Relaxed structures from a DFT study of these cases:
- MoF6 adsorbed on a full inhibitor layer of ethanol (bound by EtOH + OH* → C2H5O* + H2O; 3.4 per nm²) on amorphous SiO2 with 4.1 OH per nm²
- the reaction MoF6 → MoF5* + F* at a full inhibitor layer of ethanol (bound by EtOH + OH* → C2H5O* + H2O; 3.4 per nm²) on amorphous SiO2 with 4.1 OH per nm²
- the reaction [C2H5O]* + MoF6 → F* + [C2H5O]MoF5 at a full inhibitor layer of ethanol (bound by EtOH + OH* → C2H5O* + H2O; 3.4 per nm²) on amorphous SiO2 with 4.1 OH per nm²
- the reaction O-H* + MoF6 → O-MoF5* + HF at a full inhibitor layer of ethanol (bound by EtOH + OH* → C2H5O* + H2O; 3.4 per nm²) on amorphous SiO2 with 4.1 OH per nm²
- MoF6 adsorbed on a full inhibitor layer of ethanol (bound by EtOH + OH* → C2H5O* + H2O; 3.4 per nm²), less one molecule per cell, on amorphous SiO2 with 4.1 OH per nm²
- the reaction O-H* + MoF6 → O-MoF5* + HF at a full inhibitor layer of ethanol (bound by EtOH + OH* → C2H5O* + H2O; 3.4 per nm²), less one molecule per cell, on amorphous SiO2 with 4.1 OH per nm²
- the reaction MoF6 → MoF5* + F* at a full inhibitor layer of ethanol (bound by EtOH + OH* → C2H5O* + H2O; 3.4 per nm²), less one molecule per cell, on amorphous SiO2 with 4.1 OH per nm²
- the reaction [C2H5O]* + MoF6 → F* + [C2H5O]MoF5 at a full inhibitor layer of ethanol (bound by EtOH + OH* → C2H5O* + H2O; 3.4 per nm²), less one molecule per cell, on amorphous SiO2 with 4.1 OH per nm²

They can include metastable forms and reference structures, such as a clean host or a free molecule. Learned potentials proposed many of the starting structures, and made any amorphous part.

A slab (C8F6H28MoO60Si29), relaxed in r2SCAN+rVV10 with the first 34 atoms held:
132
Lattice="12.0481 0 0 -0.1842 12.0409 0 0 0 27.5" pbc="T T F"
H 6.495 8.504 6
H 1.397 2.37 6.221
H 5.891 4.253 6.189
H 11.44 11.547 6.235
O 0.269 11.591 6.618
O 0.771 2.226 6.933
O 8.161 3.645 7.092
H 10.633 4.226 7.212
Si 6.606 3.958 7.436
Si 6.571 8.685 7.449
Si 0.771 0.764 7.654
O 7.192 10.182 7.743
H 2.94 4.14 7.884
Si 9.444 3.98 8.027
O 5.941 2.668 8.148
O 7.549 7.546 8.092
O 5.076 8.57 8.086
O 2.237 0.405 8.21
O 6.488 5.182 8.481
O 9.145 0.083 8.704
O 11.695 0.874 8.784
O 9.067 5.368 8.81
O 3.884 10.753 8.875
O 9.703 2.679 8.951
Si 7.654 6.183 8.968
Si 7.948 10.878 9
Si 3.326 0.06 9.347
Si 10.2 1.178 9.301
Si 4.285 9.267 9.312
O 8.806 9.659 9.647
O 2.968 8.441 9.835
O 6.863 11.426 10.101
O 5.329 9.28 10.562
O 2.308 11.819 10.685
Si 3.005 4.29 9.329
O 2.99 5.884 9.48
O 4.468 1.165 9.66
Si 5.358 2.517 9.661
O 4.377 3.747 9.988
O 1.797 3.564 10.133
O 7.308 6.446 10.52
Si 2.841 7.027 10.579
O 6.534 2.632 10.779
O 10.339 1.096 10.903
Si 9.19 9.47 11.22
O 1.393 6.817 11.285
O 10.673 9.999 11.508
O 11.726 3.279 11.55
O 4.125 7.04 11.585
Si 1.294 3.307 11.654
O 9.01 7.952 11.732
Si 7.104 11.483 11.716
O 9.038 3.174 11.765
Si 10.45 2.361 11.921
Si 4.973 8.402 11.918
Si 7.598 2.448 11.984
Si 7.67 7.069 11.958
Si 1.993 0.284 12.13
O 7.927 0.871 12.066
O 8.171 10.354 12.093
O 1.947 1.918 12.22
O 0.312 11.801 12.341
O 6.412 7.957 12.503
O 1.714 4.585 12.598
Si 1.167 6.12 12.737
Si 11.402 10.605 12.814
O 5.869 11.294 12.751
O 4.003 9.25 12.892
O 7.948 5.917 13.048
O 2.725 11.603 13.259
O 10.74 1.823 13.405
O 11.717 6.101 13.363
O 0.213 9.354 13.382
O 7.061 2.83 13.468
H 5.326 5.711 13.734
O 1.93 7.18 13.725
O 10.376 11.268 13.893
Si 3.357 10.281 13.966
Si 1.134 8.465 14.372
Si 5.921 11.349 14.399
Si 10.274 0.728 14.501
Si 8.53 5.671 14.534
H 4.183 6.705 14.648
O 9.177 4.197 14.683
C 5.038 6.032 14.735
O 8.735 1.083 14.834
Si 7.359 1.929 14.799
O 6.18 0.835 14.906
Si 11.269 6.482 14.906
O 9.681 6.783 14.852
H 6.511 7.62 14.889
O 2.276 9.482 14.889
O 7.141 10.439 14.931
O 4.518 10.771 14.955
H 0.891 0.26 15.183
H 9.975 4.159 15.236
H 2.079 4.767 15.217
H 1.08 3.302 15.284
H 4.72 5.155 15.301
C 6.17 6.738 15.434
O 0.092 7.769 15.417
O 7.302 5.829 15.614
O 11.082 0.911 15.882
C 1.549 4.085 15.884
O 11.439 5.224 15.907
H 9.465 9.788 15.954
C 0.361 0.426 16.131
F 7.257 2.832 16.078
H 8.372 8.447 16.292
C 7.445 10.393 16.342
H 5.883 7.049 16.44
H 11.684 10.397 16.421
H 2.291 3.626 16.537
C 8.617 9.472 16.563
H 0.892 1.219 16.66
C 0.517 4.807 16.712
H 7.679 11.405 16.688
F 4.632 3.279 16.899
H 6.947 5.127 16.885
H 6.56 10.043 16.886
C 0.141 11.203 16.956
H 0.94 5.685 17.206
H 1.156 10.878 17.189
H 0.1 4.153 17.478
H 8.913 9.492 17.613
O 6.487 4.84 17.761
F 4.043 5.708 17.773
H 11.656 11.379 17.891
Mo 4.958 4.233 18.463
F 3.254 3.635 18.934
F 5.68 2.739 19.252
F 5.111 5.105 20.075

A slab (C8H28O60Si29), relaxed in r2SCAN+rVV10 with the first 34 atoms held:
125
Lattice="12.0481 0 0 -0.1842 12.0409 0 0 0 25" pbc="T T F"
H 6.495 8.504 6
H 1.397 2.37 6.221
H 5.891 4.253 6.189
H 11.44 11.547 6.235
O 0.269 11.591 6.618
O 0.771 2.226 6.933
O 8.161 3.645 7.092
H 10.633 4.226 7.212
Si 6.606 3.958 7.436
Si 6.571 8.685 7.449
Si 0.771 0.764 7.654
O 7.192 10.182 7.744
H 2.94 4.14 7.884
Si 9.444 3.98 8.027
O 5.941 2.668 8.148
O 7.549 7.546 8.092
O 5.076 8.57 8.086
O 2.237 0.405 8.21
O 6.488 5.182 8.481
O 9.145 0.083 8.704
O 11.695 0.874 8.784
O 9.067 5.368 8.81
O 3.884 10.753 8.875
O 9.703 2.679 8.951
Si 7.654 6.183 8.968
Si 7.948 10.878 9.001
Si 3.326 0.06 9.347
Si 10.2 1.178 9.301
Si 4.285 9.267 9.312
O 8.806 9.659 9.647
O 2.968 8.441 9.835
O 6.863 11.426 10.101
O 5.329 9.28 10.562
O 2.308 11.819 10.685
Si 3.008 4.288 9.33
O 2.993 5.884 9.474
O 4.467 1.165 9.659
Si 5.361 2.515 9.661
O 4.378 3.746 9.989
O 1.8 3.574 10.145
O 7.302 6.459 10.514
Si 2.846 7.024 10.574
O 6.54 2.624 10.771
O 10.345 1.09 10.903
Si 9.183 9.481 11.221
O 1.398 6.818 11.283
O 10.664 10.016 11.513
O 11.727 3.272 11.558
O 4.13 7.029 11.581
Si 1.292 3.306 11.663
O 9.011 7.963 11.736
Si 7.091 11.492 11.718
O 9.042 3.168 11.754
Si 10.448 2.354 11.926
Si 4.978 8.392 11.913
Si 7.599 2.45 11.986
Si 7.679 7.066 11.951
Si 2.001 0.282 12.136
O 7.931 0.872 12.069
O 8.148 10.347 12.098
O 1.954 1.919 12.226
O 0.321 11.801 12.367
O 6.411 7.937 12.513
O 1.699 4.587 12.615
Si 1.163 6.129 12.734
O 5.848 11.317 12.743
Si 11.387 10.619 12.825
O 4.003 9.236 12.885
O 8.003 5.902 13.006
O 11.704 6.135 13.346
O 2.746 11.604 13.26
O 10.739 1.811 13.407
O 0.196 9.363 13.394
O 7.053 2.863 13.452
O 1.929 7.178 13.734
O 10.336 11.271 13.887
Si 3.379 10.277 13.959
Si 1.135 8.475 14.368
Si 5.936 11.388 14.402
Si 10.223 0.732 14.502
Si 8.561 5.633 14.498
H 5.776 6.66 14.542
O 9.27 4.175 14.589
H 5.668 4.895 14.566
H 8.069 8.822 14.559
O 8.707 1.152 14.833
Si 7.318 2 14.836
O 6.153 0.876 14.874
Si 11.281 6.486 14.901
O 9.686 6.75 14.906
O 2.284 9.488 14.882
O 4.559 10.731 14.945
H 1.924 4.166 15.043
O 7.213 10.624 14.998
H 10.068 4.116 15.136
C 5.92 5.775 15.164
H 6.433 8.716 15.238
H 0.806 0.016 15.262
C 7.392 9.242 15.308
O 0.098 7.776 15.421
O 7.317 5.695 15.543
H 0.812 2.954 15.693
O 11.058 0.883 15.878
O 11.535 5.215 15.873
C 1.457 3.796 15.955
O 7.092 2.909 16.141
H 7.369 3.835 16.116
H 4.026 5.925 16.129
C 0.227 0.193 16.178
H 11.242 10.253 16.274
C 5.079 5.846 16.412
H 2.247 3.437 16.618
C 0.649 4.868 16.647
C 7.976 9.111 16.693
H 0.82 0.863 16.804
H 1.242 5.77 16.825
H 8.927 9.642 16.752
H 8.147 8.059 16.924
C 11.817 10.935 16.901
H 5.209 4.95 17.02
H 5.342 6.721 17.009
H 0.709 10.447 17.169
H 7.298 9.533 17.437
H 0.275 4.515 17.609
H 11.249 11.124 17.813

A slab (C8F6H28MoO60Si29), relaxed in r2SCAN+rVV10 with the first 34 atoms held:
132
Lattice="12.0481 0 0 -0.1842 12.0409 0 0 0 27.5" pbc="T T F"
H 6.495 8.504 6
H 1.397 2.37 6.221
H 5.891 4.253 6.189
H 11.44 11.547 6.235
O 0.269 11.591 6.618
O 0.771 2.226 6.933
O 8.161 3.645 7.092
H 10.633 4.226 7.212
Si 6.606 3.958 7.436
Si 6.571 8.685 7.449
Si 0.771 0.764 7.654
O 7.192 10.182 7.743
H 2.94 4.14 7.884
Si 9.444 3.98 8.027
O 5.941 2.668 8.148
O 7.549 7.546 8.092
O 5.076 8.57 8.086
O 2.237 0.405 8.21
O 6.488 5.182 8.481
O 9.145 0.083 8.704
O 11.695 0.874 8.784
O 9.067 5.368 8.81
O 3.884 10.753 8.875
O 9.703 2.679 8.951
Si 7.654 6.183 8.968
Si 7.948 10.878 9
Si 3.326 0.06 9.347
Si 10.2 1.178 9.301
Si 4.285 9.267 9.312
O 8.806 9.659 9.647
O 2.968 8.441 9.835
O 6.863 11.426 10.101
O 5.329 9.28 10.562
O 2.308 11.819 10.685
Si 3.012 4.295 9.331
O 2.999 5.889 9.48
O 4.466 1.166 9.658
Si 5.362 2.514 9.664
O 4.382 3.748 9.988
O 1.803 3.585 10.148
O 7.304 6.453 10.517
Si 2.848 7.028 10.583
O 6.529 2.612 10.793
O 10.35 1.105 10.902
Si 9.186 9.468 11.217
O 1.403 6.817 11.296
O 11.722 3.299 11.542
O 10.673 9.999 11.492
O 4.13 7.037 11.591
Si 1.29 3.317 11.662
O 9.01 7.953 11.729
Si 7.107 11.49 11.713
O 9.028 3.186 11.758
Si 10.442 2.384 11.901
Si 4.981 8.399 11.921
Si 7.599 2.437 11.998
Si 7.674 7.061 11.96
Si 1.995 0.287 12.132
O 7.964 0.865 12.059
O 8.164 10.351 12.088
O 1.939 1.923 12.218
O 0.313 11.804 12.349
O 6.413 7.943 12.519
O 1.69 4.587 12.629
Si 1.162 6.131 12.749
O 5.859 11.336 12.733
Si 11.406 10.598 12.796
O 4.002 9.252 12.884
O 7.995 5.902 13.024
O 2.735 11.61 13.258
O 10.725 1.843 13.389
O 11.701 6.152 13.356
O 0.224 9.351 13.359
O 7.077 2.795 13.487
O 1.935 7.173 13.75
O 10.348 11.251 13.861
Si 3.364 10.285 13.96
Si 10.244 0.715 14.423
Si 1.141 8.475 14.367
Si 5.934 11.331 14.384
H 5.713 5.138 14.493
Si 8.484 5.771 14.565
O 9.111 4.283 14.803
H 5.537 6.879 14.763
O 7.164 10.393 14.817
O 6.199 0.799 14.927
O 8.749 1.075 14.868
Si 7.348 1.93 14.864
Si 11.255 6.527 14.901
O 9.674 6.848 14.883
O 2.276 9.496 14.887
O 4.536 10.746 14.951
H 1.729 3.986 15.101
C 5.852 5.939 15.226
H 9.925 4.249 15.334
O 0.088 7.811 15.42
O 7.248 6.055 15.563
F 11.179 0.842 15.695
H 0.615 2.887 15.937
O 11.467 5.265 15.89
H 8.3 9.211 16.002
C 7.312 9.676 16.045
C 1.295 3.729 16.068
H 6.574 8.867 16.076
O 7.143 2.826 16.183
H 3.995 5.623 16.229
H 7.744 3.575 16.258
C 5.058 5.662 16.478
H 2.102 3.409 16.732
C 0.57 4.901 16.682
H 1.223 5.775 16.777
H 5.348 4.708 16.917
H 10.279 10.734 17.133
F 10.013 2.853 17.247
H 5.211 6.454 17.213
H 7.874 11.412 17.203
C 7.174 10.575 17.255
H 6.165 10.986 17.329
H 0.19 4.652 17.673
H 11.764 11.501 17.738
C 10.751 11.187 18.008
H 7.371 10.009 18.168
O 10.214 0.337 18.289
F 0.091 1.902 18.488
Mo 10.324 2.037 18.887
H 11.282 9.361 18.959
F 8.533 2.249 19.24
C 10.73 10.269 19.209
F 10.779 3.715 19.53
H 9.709 9.993 19.47
H 11.202 10.74 20.069
F 10.581 1.456 20.623

A slab (C6FH23O59Si29), relaxed in r2SCAN+rVV10 with the first 34 atoms held:
118
Lattice="12.0481 0 0 -0.1842 12.0409 0 0 0 27.5" pbc="T T F"
H 6.495 8.504 6
H 1.397 2.37 6.221
H 5.891 4.253 6.189
H 11.44 11.547 6.235
O 0.269 11.591 6.618
O 0.771 2.226 6.933
O 8.161 3.645 7.092
H 10.633 4.226 7.212
Si 6.606 3.958 7.436
Si 6.571 8.685 7.449
Si 0.771 0.764 7.654
O 7.192 10.182 7.743
H 2.94 4.14 7.884
Si 9.444 3.98 8.027
O 5.941 2.668 8.148
O 7.549 7.546 8.092
O 5.076 8.57 8.086
O 2.237 0.405 8.21
O 6.488 5.182 8.481
O 9.145 0.083 8.704
O 11.695 0.874 8.784
O 9.067 5.368 8.81
O 3.884 10.753 8.875
O 9.703 2.679 8.951
Si 7.654 6.183 8.968
Si 7.948 10.878 9
Si 3.326 0.06 9.347
Si 10.2 1.178 9.301
Si 4.285 9.267 9.312
O 8.806 9.659 9.647
O 2.968 8.441 9.835
O 6.863 11.426 10.101
O 5.329 9.28 10.562
O 2.308 11.819 10.685
Si 3.014 4.297 9.331
O 3.024 5.892 9.466
O 4.469 1.163 9.658
Si 5.362 2.512 9.662
O 4.378 3.74 9.991
O 1.799 3.609 10.16
O 7.308 6.458 10.516
Si 2.859 7.023 10.574
O 6.536 2.617 10.781
O 10.349 1.101 10.903
Si 9.19 9.476 11.217
O 1.41 6.795 11.274
O 10.674 10.015 11.487
O 11.725 3.285 11.567
O 4.134 7.037 11.59
Si 1.293 3.319 11.674
O 9.019 7.959 11.733
Si 7.104 11.489 11.714
O 9.033 3.174 11.763
Si 10.445 2.368 11.92
Si 4.984 8.399 11.922
Si 7.597 2.439 11.993
Si 7.683 7.07 11.956
Si 1.998 0.289 12.133
O 7.953 0.867 12.06
O 8.163 10.351 12.088
O 1.953 1.926 12.219
O 0.313 11.818 12.354
O 6.418 7.941 12.518
O 1.686 4.585 12.653
Si 1.162 6.134 12.735
O 5.86 11.328 12.738
Si 11.401 10.612 12.796
O 4.009 9.249 12.889
O 8.005 5.905 13.015
O 11.696 6.163 13.329
O 0.223 9.363 13.347
O 2.738 11.608 13.256
O 10.731 1.817 13.405
O 7.051 2.816 13.47
O 1.929 7.187 13.727
O 10.338 11.248 13.862
Si 3.365 10.283 13.963
H 5.633 5.678 14.317
Si 10.212 0.701 14.442
Si 1.132 8.484 14.356
Si 5.932 11.335 14.39
Si 8.561 5.618 14.504
O 9.285 4.169 14.596
O 8.708 1.082 14.834
O 7.155 10.391 14.83
O 6.182 0.807 14.923
Si 7.322 1.953 14.85
Si 11.267 6.51 14.886
O 9.671 6.748 14.921
O 2.274 9.492 14.883
H 0.787 3.023 15.005
O 4.535 10.745 14.955
H 10.096 4.136 15.127
H 6.061 7.21 15.095
C 5.989 6.13 15.248
O 0.075 7.807 15.397
O 7.308 5.614 15.54
H 1.591 5.334 15.563
F 11.077 0.819 15.759
O 11.57 5.229 15.84
H 7.939 8.841 15.879
C 0.989 3.321 16.035
H 7.275 3.821 16.073
C 7.328 9.724 16.085
O 7.14 2.863 16.155
C 0.861 4.813 16.193
H 4.071 6.199 16.176
H 2.002 3.005 16.289
C 5.066 5.804 16.394
H 4.989 4.725 16.537
H 6.352 9.386 16.453
H 0.29 2.799 16.688
H 8.995 10.914 16.76
C 8.006 10.611 17.104
H 1.035 5.125 17.226
H 5.421 6.254 17.322
H 7.418 11.51 17.3
H 8.124 10.069 18.044

A molecule (C2F5H5MoO), relaxed in r2SCAN+rVV10:
14
C2F5H5MoO
C -0.102 -2.006 -0.501
C 0.369 -0.721 -1.145
O 0.705 0.232 -0.15
H 0.676 -2.431 0.132
H -0.345 -2.725 -1.285
H -0.992 -1.831 0.1
H 1.263 -0.866 -1.755
H -0.415 -0.262 -1.757
Mo -0.015 1.535 0.888
F 0.722 2.914 -0.09
F -1.462 1.41 -0.281
F 1.405 1.689 2.048
F -0.75 0.283 2.038
F -1.059 2.78 1.759
